Relaxed surfaces of In3GaAs4 (P-43m)

Miller indices refer to the conventional cell with roughly a = 6.1 Å. A slab's termination, or an adsorbate's site, needn't be the most stable one. Unless it was free, the lattice is the bulk crystal's, which may come from another functional.

A (110) slab (12 As, 3 Ga and 9 In atoms), relaxed in r2SCAN+rVV10 with the first 8 atoms held:
24
Lattice="5.9195 0 0 0 8.3714 0 0 0 24.8895" pbc="T T F"
Ga 0 0 11.356
As 4.5 2.008 11.356
In 0 4.186 11.356
As 4.5 6.364 11.356
As 1.42 0 13.363
In 2.96 2.093 13.449
In 2.96 6.279 13.449
As 1.42 4.186 13.534
As 4.336 2.215 6.825
As 4.336 6.157 6.825
In 5.531 0 7.522
Ga 5.525 4.186 7.606
In 3.029 2.086 9.139
In 3.029 6.285 9.139
As 1.458 4.186 9.173
As 1.452 0 9.354
As 4.535 2.178 15.562
Ga 0.048 4.186 15.618
As 4.535 6.193 15.562
In 0.088 0 15.669
In 2.574 2.134 17.255
In 2.574 6.237 17.255
As 1.106 4.186 17.842
As 1.334 0 18.017

A (100) slab (12 As, 3 Ga and 9 In atoms), relaxed in r2SCAN+rVV10:
24
Lattice="5.9195 0 0 0 5.9195 0 0 0 32.0984" pbc="T T F"
In 2.96 0 8.196
As 4.809 1.639 8.453
As 1.11 4.28 8.453
Ga 0 0 10.029
In 2.96 2.96 9.955
As 1.445 1.415 11.464
As 4.475 4.505 11.464
In 0 2.96 13.008
In 2.96 0 13.058
As 4.516 1.424 14.604
As 1.404 4.495 14.604
Ga 0 0 16.049
In 2.96 2.96 16.049
As 1.424 1.404 17.494
As 4.495 4.516 17.494
In 0 2.96 19.04
In 2.96 0 19.09
As 4.505 1.445 20.635
As 1.415 4.475 20.635
Ga 0 0 22.069
In 2.96 2.96 22.144
As 1.639 1.11 23.645
As 4.28 4.809 23.645
In 0 2.96 23.902

A (110) slab (20 As, 5 Ga and 15 In atoms), relaxed in r2SCAN+rVV10 with the first 16 atoms held:
40
Lattice="5.9195 0 0 0 8.3714 0 0 0 33.2608" pbc="T T F"
As 1.42 0 13.363
In 2.96 2.093 13.449
In 2.96 6.279 13.449
As 1.42 4.186 13.534
In 0 0 15.541
As 4.5 2.178 15.541
Ga 0 4.186 15.541
As 4.5 6.193 15.541
As 1.42 4.186 17.549
In 2.96 2.093 17.634
In 2.96 6.279 17.634
As 1.42 0 17.719
Ga 0 0 19.727
As 4.5 2.008 19.727
In 0 4.186 19.727
As 4.5 6.364 19.727
As 4.318 2.215 6.775
As 4.318 6.156 6.775
In 5.501 0 7.497
Ga 5.497 4.186 7.577
In 2.989 2.085 9.074
In 2.989 6.286 9.074
As 1.425 4.186 9.152
As 1.421 0 9.331
As 4.46 2.002 11.286
As 4.46 6.369 11.286
Ga 5.907 0 11.357
In 5.905 4.186 11.355
As 1.356 0 21.801
In 2.951 2.074 21.832
In 2.951 6.298 21.832
As 1.401 4.186 21.95
As 4.502 2.181 23.963
Ga 0.02 4.186 24.024
As 4.502 6.19 23.963
In 0.04 0 24.116
In 2.54 2.139 25.655
In 2.54 6.233 25.655
As 1.071 4.186 26.25
As 1.32 0 26.441
